Relaxed structures: In0.1875Ga0.8125N/GaN on ZnO(0001)

Each layer is strained to the substrate's lattice, and an alloy is one quasirandom cell.

A superlattice of the two layers (Ga44In4N48), relaxed in r2SCAN:
96
Lattice="6.456 0 0 -3.228 5.5911 0 0 0 31.3674" pbc="T T T"
N 3.228 1.751 0.665
N 0 1.863 0.728
N -1.517 4.717 0.665
N 1.517 4.717 0.665
Ga 0 3.738 1.349
Ga 1.624 0.928 1.355
Ga 4.832 0.928 1.355
In 3.228 3.727 1.366
N 1.618 0.934 3.335
N 4.838 0.934 3.335
N 0 3.732 3.322
N 3.228 3.728 3.487
Ga 0 1.871 3.966
Ga 3.228 1.855 4.017
Ga -1.599 4.666 3.998
Ga 1.599 4.666 3.998
N 0 1.877 5.936
N -1.606 4.658 5.946
N 1.606 4.658 5.945
N 3.228 1.869 5.978
Ga 1.607 0.922 6.56
Ga 4.85 0.922 6.56
Ga 0 3.742 6.588
Ga 3.228 3.752 6.585
N 1.6 0.83 8.479
N 4.856 0.83 8.479
N 0 3.824 8.544
N 3.228 3.842 8.567
Ga -1.598 4.678 9.223
Ga 1.598 4.678 9.223
In 0 1.864 9.317
In 3.228 1.853 9.266
N -1.516 4.725 11.209
N 1.516 4.725 11.209
N 3.228 1.761 11.396
N 0 1.865 11.465
Ga 1.626 0.911 12.014
Ga 4.83 0.911 12.014
Ga 0 3.764 11.965
In 3.228 3.768 11.986
N 1.616 0.915 13.98
N 4.84 0.915 13.98
N 0 3.741 13.95
N 3.228 3.73 14.116
Ga 3.228 1.844 14.629
Ga 0 1.865 14.584
Ga -1.599 4.661 14.649
Ga 1.599 4.661 14.649
N 0 1.864 16.556
N 3.228 1.852 16.585
N -1.605 4.658 16.596
N 1.605 4.658 16.596
Ga 1.611 0.932 17.205
Ga 4.845 0.932 17.205
Ga 0 3.719 17.213
Ga 3.228 3.721 17.194
N 1.611 0.93 19.16
N 4.845 0.93 19.16
N 0 3.72 19.165
N 3.228 3.723 19.154
Ga 0 1.859 19.789
Ga 3.228 1.861 19.779
Ga -1.616 4.655 19.779
Ga 1.616 4.655 19.779
N 0 1.86 21.742
N 3.228 1.861 21.736
N -1.614 4.656 21.736
N 1.614 4.656 21.736
Ga 1.615 0.928 22.36
Ga 4.841 0.928 22.36
Ga 0 3.726 22.359
Ga 3.228 3.724 22.359
N 1.616 0.928 24.317
N 4.84 0.928 24.317
N 0 3.726 24.316
N 3.228 3.725 24.315
Ga 0 1.861 24.933
Ga 3.228 1.863 24.941
Ga -1.615 4.656 24.941
Ga 1.615 4.656 24.941
N 0 1.862 26.885
N 3.228 1.864 26.899
N -1.616 4.656 26.899
N 1.616 4.656 26.899
Ga 1.61 0.933 27.513
Ga 4.846 0.933 27.513
Ga 0 3.721 27.514
Ga 3.228 3.726 27.535
N 1.606 0.936 29.466
N 4.85 0.936 29.466
N 0 3.717 29.467
N 3.228 3.727 29.503
Ga 3.228 1.842 30.092
Ga 0 1.862 30.12
Ga -1.596 4.67 30.091
Ga 1.596 4.67 30.091
